Relaxed structures from a DFT study of Zr in place of Ti at the head-to-tail 90° domain wall on (101) in tetragonal PbTiO3

They can include metastable forms and reference structures, such as a clean host or a free molecule. Learned potentials proposed many of the starting structures, and made any amorphous part.

The defect with the wall at one place (O156Pb52Ti51Zr), relaxed in r2SCAN+rVV10:
260
Lattice="5.7218 7.7498 0 -5.7218 7.7498 0 2.3966 -0.0001 37.0891" pbc="T T T"
O 1.106 1.938 0.39
O -1.743 5.813 0.446
O 1.106 5.813 0.39
O 3.979 5.813 0.446
O -1.743 9.688 0.446
O 1.106 9.688 0.39
O 3.979 9.688 0.446
O 1.106 13.563 0.39
O -0.292 3.876 1.812
O -0.293 7.751 1.812
O 5.429 7.751 1.812
O -0.293 11.626 1.812
Ti -0.48 1.938 2.07
Ti -0.48 5.813 2.07
Ti -0.48 9.688 2.07
Ti -0.48 13.563 2.07
Pb 2.283 3.876 2.199
Pb -3.439 7.751 2.199
Pb 2.283 7.751 2.199
Pb 2.283 11.626 2.199
O 1.059 1.938 3.245
O 1.059 5.813 3.245
O 1.059 9.688 3.245
O 1.059 13.563 3.245
O -1.803 5.813 3.26
O 3.918 5.813 3.26
O -1.803 9.688 3.26
O 3.919 9.688 3.26
O 2.379 3.876 4.66
O -3.343 7.751 4.66
O 2.379 7.751 4.66
O 2.379 11.626 4.66
Ti -3.59 5.813 4.929
Ti 2.132 5.813 4.929
Ti -3.59 9.688 4.929
Ti 2.132 9.689 4.929
Pb -0.844 3.876 5.04
Pb -0.844 7.751 5.04
Pb 4.877 7.751 5.041
Pb -0.845 11.626 5.041
O 0.822 1.938 6.107
O -2.03 5.813 6.099
O 0.822 5.813 6.106
O 3.692 5.813 6.099
O -2.03 9.688 6.099
O 0.822 9.689 6.107
O 3.692 9.688 6.1
O 0.823 13.563 6.107
O -0.721 3.876 7.521
O -0.721 7.751 7.521
O 5 7.751 7.522
O -0.722 11.626 7.522
Ti -0.976 5.813 7.782
Ti 4.744 5.813 7.783
Ti -0.977 9.688 7.784
Ti 4.745 9.688 7.784
Pb 1.768 3.875 7.904
Pb -3.955 7.751 7.905
Pb 1.768 7.752 7.904
Pb 1.767 11.626 7.905
O 0.591 1.938 8.954
O -2.282 5.813 8.964
O 0.592 5.813 8.951
O 3.437 5.814 8.962
O -2.283 9.687 8.964
O 0.591 9.689 8.954
O 3.439 9.69 8.964
O 0.589 13.563 8.956
O 1.894 3.875 10.378
O -3.829 7.75 10.379
O 1.894 7.753 10.378
O 1.893 11.627 10.379
Ti 1.638 1.937 10.642
Ti 1.641 5.813 10.638
Ti 1.638 9.69 10.642
Ti 1.636 13.563 10.643
Pb -1.34 3.877 10.755
Pb -1.34 7.75 10.755
Pb 4.383 7.751 10.76
Pb -1.339 11.625 10.76
O 0.329 1.939 11.821
O -2.516 5.813 11.809
O 0.332 5.813 11.815
O 3.21 5.814 11.804
O -2.517 9.688 11.812
O 0.329 9.688 11.821
O 3.205 9.688 11.812
O 0.332 13.563 11.826
O -1.211 3.876 13.233
O -1.211 7.751 13.233
O 4.51 7.752 13.236
O -1.212 11.624 13.236
Ti -1.469 5.813 13.493
Ti 4.26 5.813 13.495
Ti -1.459 9.684 13.493
Ti 4.263 9.693 13.493
Pb 1.28 3.873 13.608
Pb -4.446 7.746 13.631
Pb 1.28 7.754 13.608
Pb 1.276 11.631 13.631
O 0.101 1.932 14.67
O -2.772 5.813 14.679
O 0.101 5.814 14.653
O 2.941 5.814 14.657
O -2.763 9.688 14.684
O 0.101 9.695 14.67
O 2.959 9.688 14.684
O 0.096 13.563 14.681
O 1.414 3.87 16.075
O -4.328 7.746 16.1
O 1.414 7.756 16.075
O 1.394 11.631 16.101
Ti 1.145 5.813 16.336
Ti 1.161 1.941 16.367
Pb 3.89 7.81 16.424
Ti 1.161 9.686 16.367
Pb -1.832 11.566 16.424
Ti 1.148 13.563 16.381
Pb -1.826 7.738 16.48
Pb 3.895 11.638 16.48
O -0.147 1.974 17.541
O -3.011 5.814 17.542
O -0.157 5.813 17.529
O 2.703 5.813 17.463
O -2.999 9.67 17.536
O -0.147 9.653 17.541
O 2.723 9.706 17.537
O -0.164 13.564 17.567
O 4.086 7.841 18.929
O -1.635 11.535 18.929
O -1.676 7.74 18.952
O 4.045 11.636 18.953
Ti -1.887 5.813 19.24
Zr 3.871 5.813 19.201
Ti -1.878 9.663 19.244
Ti 3.844 9.712 19.244
Pb 0.833 3.882 19.359
Pb 0.833 7.743 19.359
Pb 6.645 7.804 19.368
Pb 0.924 11.571 19.368
O 2.505 1.936 20.435
O -0.365 5.813 20.39
O 5.501 5.813 20.45
O -0.329 9.67 20.395
O 2.505 9.69 20.435
O 5.393 9.707 20.395
O 2.53 13.563 20.449
O 2.403 5.814 20.526
O 0.999 3.871 21.832
O 0.999 7.755 21.832
O 6.769 7.763 21.821
O 1.047 11.613 21.821
Ti 1.023 1.944 22.09
Ti 1.076 5.812 22.069
Ti 1.023 9.681 22.09
Ti 1.004 13.562 22.076
Pb 3.871 3.824 22.235
Pb -1.846 7.699 22.201
Pb 3.871 7.798 22.235
Pb 3.875 11.674 22.201
O 2.452 1.968 23.243
O 2.452 9.658 23.243
O 2.466 13.563 23.236
O -0.448 5.813 23.255
O 2.436 5.813 23.283
O 5.308 5.813 23.278
O -0.426 9.709 23.269
O 5.296 9.667 23.269
O 3.915 3.878 24.656
O 3.915 7.747 24.656
O -1.808 7.756 24.654
O 3.914 11.619 24.654
Ti -1.578 5.812 24.902
Ti 4.132 5.812 24.927
Ti -1.59 9.681 24.93
Ti 4.132 9.693 24.93
Pb 1.374 3.879 25.041
Pb 1.374 7.745 25.041
Pb 7.102 7.739 25.037
Pb 1.38 11.635 25.037
O 2.585 1.941 26.096
O -0.27 5.812 26.098
O 2.59 5.813 26.106
O 5.451 5.813 26.108
O -0.273 9.685 26.11
O 2.585 9.684 26.096
O 5.449 9.69 26.109
O 2.58 13.563 26.087
O 1.269 3.876 27.518
O 1.269 7.749 27.518
O 6.992 7.75 27.511
O 1.27 11.624 27.511
Ti 1.519 1.938 27.779
Ti 1.523 5.812 27.783
Ti 1.519 9.687 27.779
Ti 1.522 13.562 27.773
Pb 4.499 3.875 27.899
Pb -1.225 7.747 27.897
Pb 4.499 7.75 27.899
Pb 4.497 11.628 27.897
O -0.045 5.813 28.95
O 5.679 5.813 28.949
O 2.828 1.937 28.958
O 2.829 5.813 28.965
O -0.044 9.688 28.95
O 2.828 9.688 28.958
O 5.678 9.687 28.95
O 2.83 13.562 28.954
O 4.374 3.875 30.374
O -1.348 7.75 30.373
O 4.374 7.75 30.374
O 4.374 11.625 30.372
Ti -1.094 5.813 30.637
Ti 4.628 5.813 30.636
Ti -1.094 9.687 30.636
Ti 4.628 9.688 30.636
Pb 1.886 3.875 30.753
Pb 7.607 7.75 30.752
Pb 1.886 7.75 30.753
Pb 1.885 11.625 30.752
O 3.06 1.937 31.805
O 0.217 5.813 31.814
O 3.061 5.813 31.807
O 5.939 5.813 31.814
O 0.216 9.687 31.814
O 3.06 9.688 31.805
O 5.938 9.688 31.814
O 3.06 13.562 31.804
O 1.757 3.875 33.229
O 1.757 7.75 33.229
O 7.479 7.75 33.228
O 1.757 11.625 33.228
Ti 1.997 1.938 33.493
Ti 1.998 5.813 33.493
Ti 1.997 9.688 33.493
Ti 1.997 13.563 33.492
Pb 4.983 3.875 33.602
Pb -0.738 7.75 33.603
Pb 4.983 7.75 33.602
Pb 4.983 11.625 33.603
O 3.315 1.937 34.674
O 0.436 5.813 34.657
O 3.315 5.813 34.675
O 6.158 5.813 34.657
O 0.436 9.688 34.657
O 3.315 9.688 34.674
O 6.158 9.687 34.657
O 3.315 13.563 34.673
O 4.837 3.875 36.066
O -0.884 7.75 36.066
O 4.837 7.75 36.066
O 4.837 11.625 36.066
Ti -0.71 5.813 36.344
Ti 5.011 5.813 36.344
Ti -0.71 9.688 36.344
Ti 5.011 9.688 36.344
Pb 2.266 3.876 36.429
Pb 2.266 7.751 36.429
Pb 7.988 7.75 36.429
Pb 2.266 11.626 36.429

The defect with the wall at one place (O156Pb52Ti51Zr), relaxed in r2SCAN+rVV10:
260
Lattice="5.7218 7.7498 0 -5.7218 7.7498 0 2.1353 -0.0001 37.0891" pbc="T T T"
O 1.102 1.938 0.388
O -1.747 5.813 0.444
O 1.102 5.813 0.388
O 3.975 5.813 0.444
O -1.747 9.688 0.444
O 1.102 9.688 0.388
O 3.975 9.688 0.444
O 1.102 13.563 0.388
O -0.296 3.876 1.81
O -0.296 7.751 1.81
O 5.425 7.751 1.81
O -0.297 11.626 1.81
Ti -0.485 1.938 2.066
Ti -0.485 5.813 2.066
Ti -0.485 9.688 2.066
Ti -0.485 13.563 2.066
Pb 2.278 3.876 2.195
Pb -3.444 7.751 2.195
Pb 2.278 7.751 2.195
Pb 2.278 11.626 2.195
O 1.055 1.938 3.243
O 1.055 5.813 3.242
O 1.055 9.688 3.243
O 1.055 13.563 3.243
O -1.807 5.813 3.257
O 3.914 5.813 3.257
O -1.807 9.688 3.257
O 3.914 9.688 3.257
O 2.373 3.876 4.658
O -3.348 7.751 4.658
O 2.373 7.751 4.658
O 2.374 11.626 4.658
Ti -3.596 5.813 4.925
Ti 2.125 5.813 4.925
Ti -3.596 9.688 4.925
Ti 2.125 9.688 4.925
Pb -0.852 3.876 5.036
Pb -0.852 7.751 5.036
Pb 4.87 7.751 5.036
Pb -0.852 11.626 5.036
O 0.816 1.938 6.104
O -2.036 5.813 6.096
O 0.816 5.813 6.103
O 3.686 5.813 6.096
O -2.036 9.688 6.096
O 0.816 9.689 6.104
O 3.685 9.688 6.096
O 0.816 13.563 6.104
O -0.729 3.876 7.519
O -0.729 7.751 7.519
O 4.992 7.751 7.519
O -0.73 11.626 7.519
Ti -0.985 5.813 7.778
Ti 4.735 5.813 7.779
Ti -0.986 9.688 7.78
Ti 4.736 9.688 7.78
Pb 1.758 3.875 7.9
Pb -3.965 7.75 7.901
Pb 1.758 7.752 7.9
Pb 1.757 11.626 7.901
O 0.583 5.813 8.949
O 0.582 1.937 8.952
O -2.291 5.813 8.961
O 3.428 5.813 8.959
O -2.292 9.687 8.961
O 0.582 9.689 8.952
O 3.43 9.69 8.961
O 0.58 13.563 8.954
O 1.883 3.874 10.375
O -3.839 7.75 10.377
O 1.883 7.752 10.375
O 1.883 11.627 10.377
Ti 1.626 1.937 10.639
Ti 1.629 5.813 10.634
Ti 1.626 9.69 10.639
Ti 1.624 13.563 10.639
Pb -1.352 3.876 10.75
Pb -1.352 7.75 10.75
Pb 4.371 7.752 10.755
Pb -1.351 11.625 10.755
O 0.318 1.939 11.819
O -2.527 5.813 11.806
O 0.321 5.813 11.813
O 3.199 5.813 11.8
O -2.528 9.688 11.808
O 0.318 9.688 11.819
O 3.194 9.688 11.808
O 0.321 13.563 11.824
O -1.223 3.876 13.231
O -1.223 7.751 13.231
O 4.497 7.752 13.234
O -1.224 11.625 13.234
Ti -1.483 5.813 13.488
Ti 4.245 5.813 13.49
Ti -1.473 9.684 13.489
Ti 4.248 9.693 13.49
Pb 1.266 3.872 13.604
Pb -4.46 7.745 13.628
Pb 1.266 7.755 13.604
Pb 1.262 11.632 13.628
O 0.087 5.813 14.65
O 0.086 1.931 14.669
O -2.785 5.813 14.675
O 2.927 5.813 14.652
O -2.778 9.688 14.679
O 0.086 9.696 14.668
O 2.944 9.689 14.68
O 0.08 13.563 14.681
O 1.398 3.869 16.073
O -4.342 7.744 16.099
O 1.398 7.757 16.073
O 1.38 11.632 16.099
Ti 1.125 5.813 16.331
Ti 1.141 1.94 16.363
Pb 3.874 7.805 16.421
Ti 1.141 9.686 16.363
Pb -1.848 11.571 16.421
Ti 1.126 13.563 16.381
Pb -1.843 3.891 16.475
Pb -1.843 7.735 16.474
O -0.161 1.969 17.541
O -3.026 5.813 17.54
O -0.172 5.813 17.526
O 2.686 5.813 17.454
O -3.012 9.668 17.53
O -0.161 9.657 17.541
O 2.709 9.709 17.531
O -0.182 13.564 17.567
O 4.061 7.84 18.933
O -1.659 11.536 18.933
O -1.69 3.888 18.954
O -1.69 7.738 18.953
Ti -1.926 5.813 19.234
Zr 3.812 5.813 19.208
Ti -1.919 9.661 19.229
Ti 3.802 9.714 19.23
Pb 0.795 3.882 19.369
Pb 0.795 7.743 19.368
Pb 6.595 7.8 19.375
Pb 0.873 11.575 19.375
O 2.479 1.926 20.413
O -0.389 5.813 20.406
O -0.356 9.671 20.41
O 2.479 9.7 20.413
O 5.365 9.705 20.41
O 2.497 13.563 20.431
O 2.359 5.813 20.526
O 5.452 5.813 20.456
O 0.95 3.865 21.842
O 0.95 7.76 21.842
O 6.707 7.757 21.834
O 0.985 11.618 21.834
Ti 0.792 1.934 22.113
Ti 0.837 5.812 22.085
Ti 0.792 9.691 22.113
Ti 0.799 13.562 22.114
Pb 3.528 3.85 22.219
Pb -2.16 7.728 22.197
Pb 3.528 7.775 22.218
Pb 3.562 11.646 22.197
O 2.311 1.953 23.241
O 2.311 9.672 23.241
O 2.334 13.563 23.243
O -0.568 5.813 23.288
O 2.297 5.813 23.275
O 5.166 5.813 23.312
O -0.568 9.703 23.304
O 5.154 9.673 23.304
O 3.704 3.878 24.667
O 3.704 7.748 24.666
O -2.013 7.755 24.664
O 3.709 11.62 24.664
Ti -1.83 5.812 24.903
Ti 3.881 5.813 24.928
Ti -1.844 9.686 24.93
Ti 3.877 9.689 24.93
Pb 1.102 3.884 25.05
Pb 1.102 7.74 25.05
Pb 6.835 7.745 25.054
Pb 1.113 11.63 25.054
O 2.346 1.938 26.101
O -0.506 5.813 26.103
O 2.35 5.813 26.109
O 5.212 5.813 26.117
O -0.513 9.689 26.115
O 2.346 9.688 26.101
O 5.209 9.686 26.115
O 2.348 13.563 26.094
O 1.019 3.876 27.515
O 1.019 7.75 27.515
O 6.743 7.75 27.512
O 1.021 11.625 27.511
Ti 1.262 1.939 27.78
Ti 1.265 5.813 27.783
Ti 1.262 9.686 27.78
Ti 1.266 13.563 27.775
Pb 4.241 3.876 27.893
Pb -1.484 7.747 27.89
Pb 4.24 7.749 27.893
Pb 4.238 11.628 27.89
O -0.298 5.813 28.95
O 2.573 1.938 28.959
O 2.574 5.813 28.964
O 5.428 5.813 28.952
O -0.297 9.688 28.952
O 2.573 9.687 28.959
O 5.425 9.687 28.952
O 2.575 13.563 28.956
O 4.116 3.875 30.374
O -1.607 7.75 30.371
O 4.116 7.75 30.374
O 4.115 11.625 30.371
Ti -1.354 5.813 30.634
Ti 4.369 5.813 30.634
Ti -1.354 9.687 30.634
Ti 4.368 9.688 30.634
Pb 1.626 11.625 30.75
Pb 1.627 3.876 30.752
Pb 1.627 7.75 30.752
Pb 7.348 7.75 30.75
O 2.8 1.937 31.805
O -0.044 5.813 31.813
O 2.801 5.813 31.806
O 5.678 5.813 31.814
O -0.044 9.687 31.814
O 2.8 9.688 31.805
O 5.677 9.688 31.814
O 2.8 13.563 31.803
O 1.495 3.875 33.228
O 1.495 7.75 33.228
O 7.216 7.75 33.227
O 1.494 11.625 33.227
Ti 1.735 1.938 33.49
Ti 1.736 5.813 33.49
Ti 1.735 9.688 33.49
Ti 1.734 13.563 33.49
Pb 4.721 3.875 33.599
Pb -1 7.75 33.599
Pb 4.721 7.75 33.599
Pb 4.721 11.626 33.599
O 3.052 1.938 34.672
O 0.173 5.813 34.655
O 3.052 5.813 34.673
O 5.895 5.813 34.655
O 0.173 9.688 34.655
O 3.052 9.688 34.672
O 5.895 9.688 34.655
O 3.051 13.563 34.672
O 4.572 3.875 36.064
O -1.149 7.75 36.064
O 4.572 7.75 36.064
O 4.572 11.625 36.064
Ti -0.974 5.813 36.34
Ti 4.747 5.813 36.341
Ti -0.974 9.688 36.341
Ti 4.747 9.688 36.341
Pb 2.003 3.875 36.425
Pb 2.003 7.751 36.425
Pb 7.725 7.75 36.425
Pb 2.003 11.626 36.425

The defect with the wall at one place (O156Pb52Ti51Zr), relaxed in r2SCAN+rVV10:
260
Lattice="5.7218 7.7498 0 -5.7218 7.7498 0 2.6089 -0.0001 37.0891" pbc="T T T"
O 1.312 1.938 0.392
O -1.537 5.813 0.449
O 1.312 5.813 0.393
O 4.185 5.813 0.448
O -1.537 9.688 0.449
O 1.312 9.688 0.392
O 4.185 9.688 0.449
O 1.312 13.563 0.392
O -0.086 3.876 1.814
O -0.087 7.751 1.814
O 5.635 7.75 1.814
O -0.086 11.626 1.814
Ti -0.275 1.938 2.07
Ti -0.275 5.813 2.07
Ti -0.275 9.688 2.07
Ti -0.275 13.563 2.07
Pb 2.488 3.875 2.198
Pb -3.234 7.75 2.198
Pb 2.488 7.75 2.198
Pb 2.488 11.625 2.198
O 1.265 1.938 3.247
O 1.265 5.813 3.246
O 1.265 9.688 3.247
O 1.265 13.563 3.247
O -1.597 5.813 3.262
O 4.124 5.813 3.261
O -1.597 9.688 3.262
O 4.125 9.688 3.262
O 2.583 3.875 4.662
O -3.138 7.75 4.662
O 2.583 7.751 4.662
O 2.583 11.626 4.662
Ti -3.387 5.813 4.929
Ti 2.335 5.813 4.929
Ti -3.387 9.688 4.929
Ti 2.335 9.688 4.929
Pb -0.642 3.875 5.039
Pb -0.642 7.751 5.039
Pb 5.079 7.75 5.039
Pb -0.643 11.625 5.039
O 1.025 1.938 6.108
O -1.826 5.813 6.1
O 1.025 5.813 6.107
O 3.895 5.813 6.1
O -1.827 9.688 6.1
O 1.025 9.688 6.108
O 3.895 9.688 6.1
O 1.026 13.563 6.108
O -0.52 3.875 7.523
O -0.52 7.751 7.523
O 5.201 7.75 7.523
O -0.52 11.625 7.523
Ti -0.777 1.938 7.783
Ti -0.777 5.813 7.782
Ti -0.777 9.688 7.783
Ti -0.778 13.563 7.782
Pb 1.967 3.875 7.903
Pb -3.756 7.75 7.903
Pb 1.967 7.751 7.903
Pb 1.966 11.626 7.903
O 0.79 1.937 8.955
O -2.082 5.813 8.964
O 0.791 5.813 8.952
O 3.637 5.813 8.963
O -2.083 9.687 8.964
O 0.79 9.688 8.955
O 3.638 9.689 8.964
O 0.789 13.563 8.956
O 2.092 3.874 10.379
O -3.631 7.75 10.38
O 2.092 7.752 10.379
O 2.091 11.626 10.38
Ti 1.834 1.937 10.641
Ti 1.837 5.813 10.638
Ti 1.833 9.689 10.641
Ti 1.832 13.563 10.642
Pb -1.145 3.877 10.753
Pb -1.145 7.749 10.753
Pb 4.578 7.75 10.757
Pb -1.144 11.625 10.757
O 0.525 1.939 11.822
O -2.319 5.813 11.809
O 0.529 5.813 11.817
O 3.407 5.813 11.803
O -2.32 9.688 11.81
O 0.525 9.687 11.822
O 3.402 9.688 11.81
O 0.527 13.563 11.824
O -1.017 3.877 13.233
O -1.017 7.749 13.233
O 4.705 7.752 13.236
O -1.017 11.624 13.236
Ti -1.277 5.813 13.494
Ti 4.454 5.813 13.493
Ti -1.265 9.683 13.491
Ti 4.457 9.693 13.491
Pb 1.471 3.874 13.607
Pb -4.254 7.748 13.625
Pb 1.471 7.752 13.607
Pb 1.468 11.628 13.625
O 0.294 1.934 14.67
O -2.584 5.813 14.677
O 0.293 5.813 14.657
O 3.135 5.813 14.657
O -2.571 9.69 14.68
O 0.293 9.692 14.67
O 3.15 9.686 14.68
O 0.292 13.563 14.676
O 1.608 3.871 16.076
O -4.134 7.747 16.095
O 1.608 7.755 16.076
O 1.588 11.629 16.095
Ti 1.348 5.813 16.338
Ti 1.359 1.94 16.367
Pb 4.086 7.813 16.414
Ti 1.359 9.686 16.367
Pb -1.636 11.563 16.414
Ti 1.359 13.563 16.37
Pb -1.627 3.884 16.471
Pb -1.627 7.742 16.471
O 0.047 1.977 17.545
O -2.811 5.813 17.53
O 0.044 5.813 17.538
O 2.904 5.813 17.463
O 0.047 9.649 17.545
O -2.804 9.668 17.527
O 2.918 9.707 17.527
O 0.045 13.563 17.563
O -1.474 3.889 18.936
O -1.474 7.737 18.936
O 4.292 7.845 18.913
O -1.43 11.531 18.913
Ti -1.638 5.813 19.227
Zr 4.139 5.813 19.18
Ti -1.624 9.663 19.236
Ti 4.098 9.713 19.236
Pb 1.094 3.886 19.344
Pb 1.094 7.741 19.344
Pb 6.913 7.802 19.357
Pb 1.191 11.575 19.357
O 2.721 1.933 20.431
O -0.148 5.813 20.372
O -0.12 9.659 20.374
O 2.721 9.693 20.431
O 5.602 9.717 20.374
O 2.745 13.563 20.437
O 2.64 5.813 20.496
O 5.729 5.813 20.45
O 1.258 3.874 21.831
O 1.258 7.752 21.831
O 7.015 7.768 21.818
O 1.293 11.608 21.818
Ti 1.472 1.955 22.079
Ti 1.494 5.813 22.075
Ti 1.472 9.671 22.079
Ti 1.444 13.563 22.052
Pb -1.305 3.905 22.204
Pb -1.305 7.722 22.204
Pb 4.444 7.775 22.229
Pb -1.277 11.601 22.229
O -0.099 5.813 23.247
O 2.797 1.961 23.264
O 2.789 5.813 23.293
O 5.656 5.813 23.259
O -0.074 9.699 23.251
O 2.797 9.665 23.264
O 5.648 9.677 23.251
O 2.792 13.563 23.25
O 4.329 3.877 24.665
O 4.329 7.749 24.665
O -1.401 7.755 24.665
O 4.321 11.621 24.665
Ti -1.151 5.813 24.922
Ti 4.568 5.813 24.937
Ti -1.153 9.684 24.936
Ti 4.569 9.693 24.936
Pb 1.824 3.879 25.046
Pb -3.897 7.741 25.036
Pb 1.824 7.747 25.046
Pb 1.825 11.635 25.036
O 3.01 1.942 26.104
O 0.156 5.813 26.106
O 3.015 5.813 26.113
O 5.881 5.813 26.113
O 0.158 9.684 26.114
O 3.01 9.684 26.104
O 5.879 9.692 26.114
O 3.002 13.563 26.096
O 1.697 3.877 27.529
O 1.697 7.749 27.529
O 7.419 7.751 27.522
O 1.697 11.625 27.522
Ti 1.951 1.938 27.783
Ti 1.953 5.813 27.79
Ti 1.951 9.689 27.783
Ti 1.95 13.563 27.781
Pb -0.792 3.878 27.904
Pb -0.792 7.749 27.904
Pb 4.93 7.752 27.905
Pb -0.792 11.624 27.905
O 3.257 1.937 28.967
O 0.382 5.813 28.957
O 3.258 5.813 28.974
O 6.105 5.813 28.955
O 0.382 9.689 28.956
O 3.256 9.689 28.967
O 6.104 9.687 28.956
O 3.257 13.563 28.963
O 4.799 3.875 30.38
O -0.922 7.75 30.38
O 4.799 7.751 30.38
O 4.799 11.626 30.38
Ti -0.669 5.813 30.642
Ti 5.052 5.813 30.64
Ti -0.669 9.687 30.64
Ti 5.053 9.689 30.64
Pb 2.312 3.875 30.756
Pb -3.411 7.75 30.754
Pb 2.312 7.751 30.755
Pb 2.311 11.626 30.754
O 3.485 1.938 31.811
O 0.641 5.813 31.82
O 3.485 5.813 31.812
O 6.363 5.813 31.819
O 0.641 9.688 31.819
O 3.485 9.688 31.811
O 6.363 9.688 31.819
O 3.484 13.563 31.81
O 2.178 3.875 33.234
O 2.179 7.751 33.234
O 7.9 7.75 33.233
O 2.178 11.625 33.233
Ti 2.419 1.938 33.495
Ti 2.419 5.813 33.495
Ti 2.419 9.688 33.495
Ti 2.419 13.563 33.495
Pb -0.316 3.875 33.604
Pb -0.316 7.75 33.604
Pb 5.406 7.75 33.603
Pb -0.316 11.625 33.603
O 3.735 1.938 34.678
O 0.857 5.813 34.661
O 3.735 5.813 34.679
O 6.578 5.813 34.66
O 0.857 9.688 34.66
O 3.735 9.688 34.678
O 6.578 9.688 34.66
O 3.735 13.563 34.678
O 5.256 3.876 36.069
O -0.466 7.75 36.069
O 5.256 7.75 36.069
O 5.256 11.625 36.069
Ti -0.29 5.813 36.345
Ti 5.431 5.813 36.345
Ti -0.291 9.688 36.345
Ti 5.431 9.688 36.345
Pb 2.687 3.875 36.429
Pb -3.035 7.75 36.429
Pb 2.687 7.75 36.429
Pb 2.687 11.625 36.429
